Relaxed structures from a DFT study of these cases:
- cleavage on the (310) plane of Mo (Im-3m)
- the (310) surface of Mo (Im-3m); cut between atomic planes 1.00 Å apart

They can include metastable forms, forms that only their symmetry keeps from distorting, and reference structures, such as a clean host or a free molecule. Many lattices were held, and may come from another functional. Learned potentials proposed many of the starting structures, and made any amorphous part.

A slab (16 Mo atoms), relaxed in r2SCAN with the first 4 atoms held:
16
Lattice="3.1514 0 0 1.5757 4.9828 0 0 0 27.4" pbc="T T F"
Mo 3.151 0.997 12.23
Mo 3.151 3.986 13.226
Mo 1.576 1.993 14.223
Mo 0 0 15.219
Mo 3.149 2.89 6.462
Mo 1.574 1.058 7.255
Mo 1.574 3.991 8.215
Mo 3.15 1.983 9.259
Mo 3.152 4.97 10.223
Mo 1.576 2.987 11.24
Mo 3.151 2.992 16.209
Mo 1.575 1.009 17.226
Mo 1.577 3.996 18.19
Mo 3.153 1.988 19.234
Mo 3.153 4.922 20.194
Mo 1.578 3.09 20.986
